Relaxed structures from a DFT study of Cr on B's site in BN (F-43m)

They can include metastable forms and reference structures, such as a clean host or a free molecule. Learned potentials proposed many of the starting structures, and made any amorphous part.

A periodic cell (B127CrN128, charge +1, net moment 2 μB), relaxed in DD-r2SCAN (22.4% exact exchange):
256
Lattice="-7.1836 7.1836 7.1836 7.1836 -7.1836 7.1836 7.1836 7.1836 -7.1836" pbc="T T T"
B 7.185 5.34 -5.34
B 5.339 7.186 -5.34
N 4.488 4.489 -4.488
N 8.084 4.465 -4.465
N 6.284 6.285 -4.484
N 4.464 8.085 -4.465
B 3.591 3.592 -3.592
B 7.182 3.577 -3.577
B 5.381 5.382 -3.582
B 3.576 7.183 -3.577
N 4.493 2.696 -2.696
N 8.079 2.688 -2.687
N 2.695 4.495 -2.696
N 6.284 4.488 -2.69
N 4.487 6.285 -2.69
N 2.686 8.08 -2.687
B 3.607 1.802 -1.802
B 7.182 1.793 -1.792
B 10.765 1.801 -1.801
B 1.801 3.608 -1.802
B 5.389 3.593 -1.793
B 8.976 3.591 -1.793
B 3.592 5.39 -1.793
B 7.182 5.387 -1.792
B 1.791 7.183 -1.792
B 5.386 7.183 -1.792
B 3.59 8.977 -1.793
B 1.8 10.766 -1.801
N 1.013 1.014 -1.014
N 4.491 0.899 -0.898
N 8.08 0.897 -0.896
N 11.667 0.899 -0.899
N 2.717 2.719 -0.901
N 6.285 2.693 -0.896
N 9.873 2.696 -0.898
N 0.898 4.492 -0.898
N 4.495 4.496 -0.896
N 8.079 4.49 -0.897
N 2.692 6.286 -0.896
N 6.286 6.287 -0.897
N 0.896 8.081 -0.896
N 4.489 8.08 -0.897
N 2.694 9.874 -0.898
N 0.898 11.668 -0.899
Cr -0.001 0 0.001
B 3.601 0 0
B 7.183 0 0
B 10.764 0 0
B 1.842 1.843 -0.002
B 5.39 1.797 0.001
B 8.975 1.797 0
B -0.001 3.602 0
B 3.605 3.606 0.001
B 7.182 3.592 0
B 1.795 5.391 0.001
B 5.39 5.391 0.001
B -0.001 7.184 0
B 3.591 7.184 0
B 1.795 8.976 0
B -0.001 10.765 0
N 4.491 -0.899 0.899
N 8.08 -0.897 0.897
N 11.667 -0.899 0.899
N 2.698 0.899 0.899
N 6.285 0.897 0.897
N 9.874 0.899 0.899
N 0.898 2.699 0.899
N 4.492 2.696 0.899
N 8.08 2.693 0.897
N -0.9 4.492 0.899
N 2.694 4.493 0.898
N 6.286 4.49 0.898
N 0.896 6.286 0.897
N 4.489 6.287 0.898
N -0.898 8.081 0.897
N 2.692 8.081 0.897
N 0.898 9.875 0.899
N -0.9 11.668 0.899
N 1.013 -1.014 1.015
N -1.015 1.014 1.015
B 3.607 -1.802 1.802
B 7.182 -1.793 1.793
B 10.765 -1.801 1.802
B 1.842 -0.003 1.844
B 5.39 0.001 1.797
B 8.975 -0.001 1.797
B -0.004 1.843 1.844
B 3.6 1.801 1.802
B 7.183 1.793 1.793
B 10.758 1.802 1.802
B -1.803 3.608 1.802
B 1.8 3.601 1.802
B 5.389 3.591 1.794
B 8.976 3.593 1.794
B 0 5.391 1.797
B 3.59 5.39 1.794
B 7.183 5.387 1.793
B -1.794 7.183 1.793
B 1.791 7.184 1.793
B 5.386 7.184 1.793
B -0.002 8.976 1.797
B 3.592 8.977 1.794
B -1.802 10.766 1.802
B 1.801 10.759 1.802
N 4.493 -2.696 2.696
N 8.079 -2.688 2.688
N 2.718 -0.901 2.719
N 6.285 -0.897 2.694
N 9.873 -0.898 2.696
N 0.898 0.899 2.7
N 4.492 0.898 2.696
N 8.08 0.897 2.694
N -0.902 2.719 2.719
N 2.694 2.695 2.695
N 6.286 2.688 2.688
N 9.872 2.696 2.696
N -2.697 4.495 2.696
N 0.897 4.493 2.696
N 4.486 4.488 2.689
N 8.081 4.488 2.691
N -0.898 6.286 2.694
N 2.686 6.287 2.688
N 6.284 6.285 2.692
N -2.689 8.08 2.688
N 0.896 8.081 2.694
N 4.487 8.082 2.691
N -0.899 9.874 2.696
N 2.695 9.873 2.696
B 3.591 -3.592 3.592
B 7.182 -3.577 3.578
B 1.801 -1.802 3.608
B 5.389 -1.793 3.593
B 8.976 -1.793 3.591
B -0.001 0 3.603
B 3.605 0.001 3.607
B 7.183 0 3.592
B -1.803 1.802 3.608
B 1.8 1.801 3.602
B 5.389 1.793 3.591
B 8.976 1.793 3.593
B -3.593 3.592 3.592
B 0 3.606 3.607
B 3.59 3.592 3.592
B 7.183 3.577 3.578
B -1.794 5.39 3.593
B 1.792 5.39 3.591
B 5.38 5.382 3.576
B -3.578 7.183 3.578
B -0.001 7.184 3.592
B 3.576 7.185 3.578
B -1.794 8.977 3.591
B 1.792 8.977 3.593
N 4.488 -4.489 4.489
N 8.084 -4.465 4.465
N 2.695 -2.696 4.495
N 6.284 -2.691 4.488
N 0.898 -0.899 4.492
N 4.495 -0.897 4.496
N 8.079 -0.898 4.491
N -0.9 0.899 4.492
N 2.694 0.898 4.493
N 6.286 0.898 4.491
N -2.697 2.696 4.495
N 0.897 2.696 4.493
N 4.486 2.689 4.488
N 8.081 2.691 4.488
N -4.49 4.489 4.489
N -0.898 4.496 4.496
N 2.688 4.488 4.488
N 6.281 4.465 4.465
N -2.692 6.286 4.488
N 0.897 6.287 4.491
N 4.464 6.283 4.465
N -4.466 8.085 4.465
N -0.899 8.08 4.491
N 2.69 8.082 4.488
B 7.185 -5.34 5.341
B 7.18 5.34 5.341
B -5.342 7.186 5.341
B 5.339 7.181 5.341
B 5.381 -3.582 5.383
B 3.592 -1.793 5.391
B 7.182 -1.792 5.387
B 1.795 0.001 5.392
B 5.39 0 5.391
B 0 1.797 5.392
B 3.59 1.793 5.391
B 7.183 1.792 5.387
B -1.794 3.593 5.391
B 1.792 3.591 5.391
B 5.38 3.576 5.382
B -3.584 5.382 5.383
B -0.001 5.391 5.391
B 3.575 5.382 5.382
B -1.794 7.183 5.387
B 1.791 7.184 5.387
N 6.168 6.169 6.17
N 6.284 -4.484 6.285
N 4.487 -2.691 6.286
N 2.692 -0.897 6.286
N 6.286 -0.897 6.287
N 0.896 0.897 6.287
N 4.489 0.898 6.287
N -0.898 2.693 6.286
N 2.686 2.688 6.287
N 6.284 2.692 6.285
N -2.692 4.488 6.286
N 0.897 4.49 6.287
N 4.464 4.465 6.283
N -4.486 6.285 6.285
N -0.899 6.287 6.287
N 2.691 6.285 6.285
B 5.339 -5.34 7.186
B 3.576 -3.577 7.183
B 1.791 -1.793 7.184
B 5.386 -1.792 7.183
B -0.001 0 7.184
B 3.591 0 7.184
B -1.794 1.793 7.184
B 1.791 1.793 7.184
B 5.386 1.792 7.185
B -3.578 3.577 7.183
B -0.001 3.592 7.184
B 3.576 3.577 7.185
B -5.342 5.34 7.186
B 5.339 5.34 7.181
B -1.794 5.387 7.183
B 1.791 5.387 7.185
N 4.464 -4.465 8.085
N 2.686 -2.688 8.081
N 0.896 -0.897 8.081
N 4.489 -0.898 8.081
N -0.898 0.897 8.081
N 2.692 0.897 8.082
N -2.689 2.688 8.081
N 0.896 2.693 8.082
N 4.487 2.691 8.082
N -4.466 4.465 8.085
N -0.899 4.49 8.081
N 2.69 4.488 8.082
B 3.59 -1.793 8.977
B 1.795 -0.001 8.976
B -0.002 1.797 8.976
B 3.592 1.793 8.977
B -1.794 3.591 8.977
B 1.792 3.593 8.977
N 2.694 -0.898 9.875
N 0.898 0.899 9.876
N -0.899 2.696 9.875
N 2.695 2.696 9.873
B 1.8 -1.801 10.766
B -0.001 0 10.765
B -1.802 1.801 10.766
B 1.801 1.802 10.76
N 0.898 -0.899 11.668
N -0.9 0.899 11.668

A periodic cell (B127CrN128, net moment 3 μB), relaxed in DD-r2SCAN (22.4% exact exchange):
256
Lattice="-7.1836 7.1836 7.1836 7.1836 -7.1836 7.1836 7.1836 7.1836 -7.1836" pbc="T T T"
N 6.285 6.286 -4.488
B 3.597 3.598 -3.596
B 7.186 3.581 -3.581
B 5.388 5.389 -3.592
B 3.58 7.187 -3.581
N 4.502 2.703 -2.7
N 8.081 2.687 -2.686
N 2.702 4.503 -2.7
N 6.289 4.491 -2.693
N 4.49 6.29 -2.693
N 2.686 8.082 -2.686
B 3.615 1.815 -1.803
B 7.184 1.794 -1.792
B 10.771 1.794 -1.794
B 1.813 3.616 -1.803
B 5.395 3.6 -1.796
B 8.979 3.589 -1.792
B 3.598 5.397 -1.796
B 7.185 5.389 -1.795
B 1.793 7.185 -1.792
B 5.388 7.186 -1.795
B 3.588 8.98 -1.792
B 1.793 10.772 -1.794
N 1.091 1.092 -1.03
N 4.495 0.903 -0.899
N 8.08 0.897 -0.896
N 2.747 2.748 -0.901
N 6.288 2.696 -0.897
N 9.874 2.694 -0.895
N 0.902 4.496 -0.899
N 4.506 4.507 -0.898
N 8.081 4.491 -0.897
N 2.695 6.289 -0.897
N 6.289 6.29 -0.897
N 0.896 8.081 -0.896
N 4.49 8.082 -0.897
N 2.693 9.876 -0.895
B 3.598 0.005 0.003
B 7.183 0 0
B 5.391 1.799 0
B 8.977 1.796 0.002
B 1.856 1.858 -0.015
B 0.004 3.6 0.003
B 3.616 3.618 -0.003
B 7.184 3.593 0.001
B 1.798 5.392 0
B 5.395 5.396 0
B -0.001 7.184 0
B 3.592 7.185 0.001
B 1.795 8.978 0.002
N 4.493 -0.899 0.9
N 8.079 -0.896 0.896
N 2.706 0.904 0.898
N 6.286 0.896 0.896
N 9.872 0.899 0.9
N 0.903 2.707 0.898
N 4.496 2.698 0.897
N 8.08 2.695 0.899
N -0.9 4.494 0.9
N 2.697 4.498 0.897
N 6.288 4.492 0.899
N 0.895 6.287 0.896
N 4.491 6.289 0.899
N -0.898 8.08 0.896
N 2.694 8.081 0.899
N 0.898 9.874 0.9
N 1.008 -1.009 1.013
N -1.01 1.009 1.013
B 3.604 -1.802 1.804
B 7.183 -1.792 1.793
B 10.768 -1.797 1.797
B 1.826 -0.012 1.823
B 5.389 -0.001 1.797
B 8.976 0.001 1.797
B 12.54 0.013 1.823
B -0.014 1.827 1.823
B 3.597 1.797 1.797
B 7.182 1.792 1.793
B 10.761 1.802 1.804
B -1.803 3.605 1.804
B 1.796 3.598 1.797
B 5.389 3.589 1.792
B 8.975 3.596 1.798
B -0.002 5.39 1.797
B 3.588 5.39 1.792
B 7.183 5.388 1.798
B -1.793 7.184 1.793
B 1.791 7.183 1.793
B 5.387 7.184 1.798
B -0.001 8.977 1.797
B 3.594 8.976 1.798
B 1.801 10.762 1.804
B 0.011 12.541 1.823
N 4.495 -2.698 2.699
N 8.08 -2.683 2.685
N 11.674 -2.692 2.692
N 2.719 -0.902 2.718
N 6.285 -0.897 2.694
N 9.873 -0.896 2.695
N 0.896 0.898 2.696
N 4.492 0.896 2.695
N 8.08 0.897 2.694
N 11.646 0.902 2.718
N -0.903 2.72 2.719
N 2.691 2.692 2.692
N 6.285 2.683 2.685
N 9.87 2.698 2.699
N -2.7 4.497 2.699
N 0.895 4.494 2.695
N 4.483 4.484 2.686
N 8.079 4.491 2.696
N -0.898 6.287 2.694
N 2.682 6.286 2.685
N 6.283 6.284 2.696
N -2.685 8.081 2.685
N 0.896 8.081 2.694
N 4.489 8.08 2.696
N -0.897 9.874 2.695
N 2.697 9.871 2.699
N 0.901 11.647 2.718
B 3.594 -3.595 3.596
B 7.187 -3.574 3.578
B 1.802 -1.803 3.603
B 5.39 -1.795 3.596
B 8.979 -1.789 3.589
B -0.001 0 3.592
B 3.602 -0.004 3.603
B 7.183 0 3.593
B -1.804 1.803 3.603
B 1.793 1.794 3.592
B 5.386 1.789 3.589
B 8.975 1.795 3.595
B -3.597 3.595 3.596
B -0.005 3.603 3.603
B 3.584 3.586 3.587
B 7.178 3.574 3.577
B -1.796 5.391 3.596
B 1.788 5.387 3.589
B 5.374 5.375 3.576
B -3.575 7.188 3.578
B -0.001 7.184 3.593
B 3.573 7.179 3.577
B -1.79 8.98 3.589
B 1.794 8.976 3.596
N 4.491 -4.492 4.495
N 8.092 -4.449 4.455
N 2.697 -2.698 4.497
N 6.286 -2.69 4.49
N 0.899 -0.9 4.491
N 4.495 -0.899 4.497
N 8.08 -0.896 4.491
N -0.901 0.9 4.491
N 2.691 0.894 4.491
N 6.285 0.896 4.491
N -2.699 2.698 4.497
N 0.893 2.692 4.491
N 4.48 2.68 4.484
N 8.078 2.69 4.49
N 6.273 4.449 4.454
N -4.494 4.493 4.495
N -0.9 4.496 4.497
N 2.679 4.481 4.484
N -2.691 6.288 4.49
N 0.895 6.286 4.491
N 4.448 6.274 4.454
N -4.45 8.093 4.455
N -0.897 8.082 4.491
N 2.689 8.08 4.49
B 7.221 -5.331 5.355
B 5.388 -3.588 5.389
B 3.593 -1.796 5.392
B 7.184 -1.793 5.388
B 1.793 -0.002 5.388
B 5.389 -0.002 5.391
B -0.003 1.795 5.388
B 3.583 1.787 5.387
B 7.181 1.793 5.388
B -1.797 3.594 5.392
B 1.786 3.584 5.387
B 5.368 3.568 5.38
B 7.143 5.331 5.354
B -3.59 5.389 5.389
B -0.003 5.39 5.391
B 3.567 5.369 5.38
B 5.33 7.145 5.354
B -5.332 7.223 5.355
B -1.794 7.185 5.388
B 1.792 7.182 5.388
N 6.09 6.091 6.153
N 6.291 -4.483 6.289
N 4.488 -2.692 6.288
N 2.692 -0.898 6.287
N 6.286 -0.898 6.288
N 0.893 0.894 6.286
N 4.486 0.895 6.287
N -0.9 2.693 6.287
N 2.675 2.676 6.286
N 6.28 2.688 6.284
N 4.434 4.435 6.283
N -2.693 4.489 6.288
N 0.894 4.488 6.287
N 8.074 4.483 6.289
N -4.484 6.292 6.289
N -0.899 6.287 6.288
N 2.686 6.281 6.284
N 4.482 8.075 6.289
Cr 7.182 7.183 7.074
B 5.354 -5.355 7.204
B 3.579 -3.58 7.187
B 1.792 -1.793 7.186
B 5.386 -1.794 7.185
B -0.001 0 7.185
B 3.589 -0.002 7.185
B -1.794 1.793 7.186
B 1.787 1.788 7.184
B 5.384 1.792 7.184
B -3.581 3.58 7.187
B -0.003 3.59 7.185
B 3.565 3.566 7.181
B 7.177 3.584 7.187
B 5.325 5.326 7.168
B -5.356 5.355 7.204
B -1.795 5.387 7.185
B 1.791 5.385 7.184
B 3.583 7.178 7.187
N 4.463 -4.464 8.087
N 2.685 -2.687 8.083
N 0.895 -0.896 8.084
N 4.488 -0.898 8.083
N -0.898 0.896 8.084
N 2.69 0.895 8.083
N -2.688 2.687 8.083
N 0.894 2.692 8.083
N 4.484 2.686 8.081
N -4.465 4.464 8.087
N -0.899 4.489 8.083
N 2.685 4.485 8.081
N 6.278 4.476 8.082
N 4.475 6.28 8.082
B 3.587 -1.793 8.982
B 1.794 0 8.982
B -0.001 1.795 8.982
B 3.594 1.794 8.976
B -1.794 3.588 8.982
B 1.793 3.595 8.976
B 5.385 3.585 8.98
N 2.692 -0.896 9.88
N 0.898 0.9 9.88
N -0.897 2.693 9.88
N 2.699 2.7 9.869
B 1.793 -1.795 10.782
B -0.001 0 10.78
B -1.796 1.795 10.782
B 1.807 1.808 10.759
N 0.889 -0.89 11.687
N -0.891 0.89 11.687

A periodic cell (B127CrN128, charge -1, net moment 4 μB), relaxed in DD-r2SCAN (22.4% exact exchange):
256
Lattice="-7.1836 7.1836 7.1836 7.1836 -7.1836 7.1836 7.1836 7.1836 -7.1836" pbc="T T T"
N 6.102 8.223 -6.102
B 7.222 5.369 -5.351
B 5.345 7.21 -5.346
N 4.493 4.496 -4.494
N 6.286 6.288 -4.476
N 8.091 4.453 -4.449
N 4.438 8.087 -4.439
B 3.599 3.6 -3.6
B 7.191 3.579 -3.577
B 5.392 5.393 -3.591
B 3.57 7.19 -3.571
B 5.371 8.989 -3.573
B 3.582 10.783 -3.583
N 4.502 2.702 -2.703
N 8.082 2.683 -2.682
N 11.677 2.688 -2.689
N 2.701 4.5 -2.701
N 6.289 4.489 -2.689
N 4.486 6.289 -2.688
N 2.677 8.084 -2.677
N 6.28 8.085 -2.687
N 4.479 9.886 -2.68
B 7.185 1.792 -1.792
B 10.774 1.791 -1.79
B 1.807 3.604 -1.808
B 5.394 3.597 -1.798
B 8.981 3.587 -1.789
B 3.595 5.393 -1.797
B 7.185 5.388 -1.794
B 1.788 7.186 -1.789
B 5.385 7.186 -1.794
B 3.582 8.983 -1.787
B 1.788 10.785 -1.788
N 4.495 0.901 -0.902
N 8.08 0.895 -0.896
N 11.659 0.895 -0.896
N 2.734 2.731 -0.908
N 6.287 2.694 -0.898
N 9.872 2.694 -0.894
N 0.9 4.489 -0.9
N 4.5 4.5 -0.899
N 8.081 4.49 -0.895
N 2.691 6.286 -0.896
N 6.286 6.288 -0.897
N 0.893 8.083 -0.894
N 4.486 8.082 -0.895
N 2.691 9.879 -0.892
N 0.891 11.68 -0.891
B 3.594 0 0
B 7.183 0 0
B 10.771 0 0.001
B 1.831 1.814 -0.039
B 5.388 1.796 -0.002
B 8.977 1.796 0.003
B 12.534 1.815 0.04
B -0.001 3.582 0.001
B 3.605 3.604 -0.008
B 7.183 3.592 0
B 10.76 3.604 0.009
B 1.793 5.385 -0.002
B 5.39 5.392 -0.002
B -0.001 7.184 0
B 3.589 7.184 0
B 1.793 8.983 0.003
B 5.39 8.976 0.003
B -0.001 10.785 0
N 4.495 -0.901 0.903
N 8.079 -0.896 0.897
N 11.658 -0.896 0.897
N 2.707 0.896 0.897
N 6.286 0.895 0.897
N 9.87 0.901 0.903
N 0.891 2.687 0.892
N 4.493 2.694 0.894
N 8.078 2.694 0.898
N 11.632 2.731 0.909
N -0.902 4.489 0.901
N 2.691 4.488 0.893
N 6.285 4.49 0.896
N 9.865 4.5 0.9
N 0.893 6.285 0.895
N 4.487 6.285 0.896
N -0.895 8.083 0.895
N 2.691 8.081 0.897
N 6.286 8.079 0.897
N 0.9 9.878 0.901
N -0.893 11.68 0.892
N 1.078 -1.038 1.08
B 3.609 -1.805 1.812
B 7.185 -1.792 1.793
B 10.774 -1.791 1.791
B 1.836 -0.026 1.837
B 5.388 -0.002 1.798
B 8.977 0.002 1.798
B -0.04 1.814 1.832
B 3.591 1.791 1.791
B 7.18 1.792 1.793
B 10.756 1.805 1.812
B -1.809 3.604 1.809
B 1.788 3.582 1.789
B 5.384 3.587 1.789
B 8.972 3.597 1.799
B -0.004 5.385 1.795
B 3.582 5.384 1.788
B 7.18 5.388 1.795
B -1.79 7.186 1.79
B 1.788 7.182 1.79
B 5.385 7.181 1.795
B 0.001 8.983 1.795
B 3.595 8.974 1.798
B -1.79 10.785 1.789
B 1.807 10.763 1.808
N 4.502 -2.702 2.704
N 8.082 -2.683 2.683
N 2.743 -0.904 2.745
N 6.287 -0.899 2.697
N 9.871 -0.895 2.697
N 0.895 0.896 2.708
N 4.494 0.895 2.697
N 8.078 0.898 2.696
N -0.91 2.731 2.735
N 2.688 2.688 2.69
N 6.283 2.683 2.683
N 9.863 2.702 2.704
N -2.703 4.5 2.702
N 0.892 4.488 2.692
N 4.479 4.481 2.681
N 8.076 4.489 2.69
N -0.898 6.286 2.693
N 2.677 6.284 2.678
N 6.28 6.282 2.688
N -2.679 8.084 2.678
N 0.896 8.081 2.693
N 4.486 8.079 2.689
N -0.894 9.879 2.692
N 2.701 9.867 2.702
B 3.599 -3.6 3.601
B 7.191 -3.579 3.578
B 1.811 -1.805 3.61
B 5.395 -1.8 3.601
B 8.98 -1.791 3.588
B -0.001 0 3.596
B 3.611 -0.007 3.613
B 7.183 0 3.594
B 1.79 1.791 3.593
B 5.385 1.791 3.588
B 8.97 1.8 3.601
B -0.009 3.604 3.607
B 3.582 3.584 3.584
B 7.174 3.579 3.578
B -1.798 5.393 3.597
B 1.787 5.384 3.584
B 5.371 5.378 3.574
B -3.572 7.19 3.572
B -0.001 7.184 3.59
B 3.57 7.177 3.572
B -1.789 8.983 3.584
B 1.796 8.974 3.597
N 6.274 4.452 4.449
N 4.438 6.28 4.439
N -4.44 8.087 4.44
N 2.702 -2.702 4.504
N 6.29 -2.695 4.492
N 0.901 -0.901 4.497
N 4.505 -0.9 4.506
N 8.079 -0.898 4.492
N 2.695 0.895 4.496
N 6.286 0.898 4.492
N 0.893 2.694 4.494
N 4.481 2.683 4.482
N 8.075 2.695 4.492
N -4.496 4.496 4.495
N -0.9 4.5 4.501
N 2.679 4.481 4.48
N -2.689 6.289 4.488
N 0.894 6.285 4.488
N -0.896 8.082 4.488
N 2.687 8.079 4.488
N 6.287 8.079 4.477
B -5.347 7.21 5.347
B 5.345 7.156 5.347
B 5.394 -3.602 5.395
B 3.599 -1.8 5.396
B 7.185 -1.799 5.39
B 1.796 -0.002 5.39
B 5.393 -0.002 5.395
B -0.004 1.796 5.389
B 3.586 1.791 5.387
B 7.18 1.799 5.39
B -1.799 3.597 5.395
B 1.788 3.587 5.386
B 5.374 3.579 5.376
B -3.592 5.393 5.393
B -0.003 5.392 5.392
B 3.573 5.378 5.372
B 7.143 5.369 5.352
B -1.796 7.186 5.387
B 1.793 7.181 5.387
B -3.575 8.989 5.372
N 6.101 6.143 6.103
N -6.104 8.223 6.104
N 6.291 -4.497 6.292
N 4.491 -2.695 6.291
N 2.695 -0.899 6.289
N 6.288 -0.899 6.29
N 0.895 0.895 6.287
N 4.49 0.898 6.287
N -0.899 2.694 6.288
N 2.682 2.683 6.285
N 6.282 2.694 6.283
N -2.691 4.489 6.29
N 0.895 4.49 6.286
N 4.447 4.452 6.276
N -4.477 6.288 6.288
N -0.898 6.288 6.288
N 2.686 6.282 6.282
B 5.35 5.369 7.145
Cr 7.182 -7.183 7.184
B 1.791 -1.792 7.186
B 5.388 -1.799 7.187
B -0.001 0 7.184
B 3.593 0 7.184
B 1.791 1.792 7.182
B 5.388 1.799 7.182
B -3.579 3.579 7.192
B -0.001 3.592 7.184
B 3.576 3.579 7.176
B -5.353 5.369 7.223
B -1.796 5.388 7.187
B 1.794 5.388 7.182
N 0.895 -0.895 8.081
N 4.49 -0.898 8.081
N 2.695 0.898 8.079
N -2.684 2.683 8.083
N 0.897 2.694 8.08
N 4.491 2.695 8.077
N -4.45 4.453 8.093
N -0.897 4.49 8.082
N 2.689 4.489 8.078
B 3.586 -1.791 8.981
B 1.796 0.002 8.979
B 0.001 1.796 8.979
B 3.599 1.8 8.972
B -1.79 3.587 8.982
B 1.797 3.597 8.973
N 2.695 -0.895 9.872
N 0.901 0.901 9.871
N -0.895 2.694 9.874
N 2.702 2.702 9.864
B 1.79 -1.791 10.775
B -0.001 0 10.772
B -1.792 1.791 10.775
B 1.811 1.805 10.758
N 0.908 2.731 11.633
N 0.895 -0.896 11.66
B 0.039 1.815 12.536
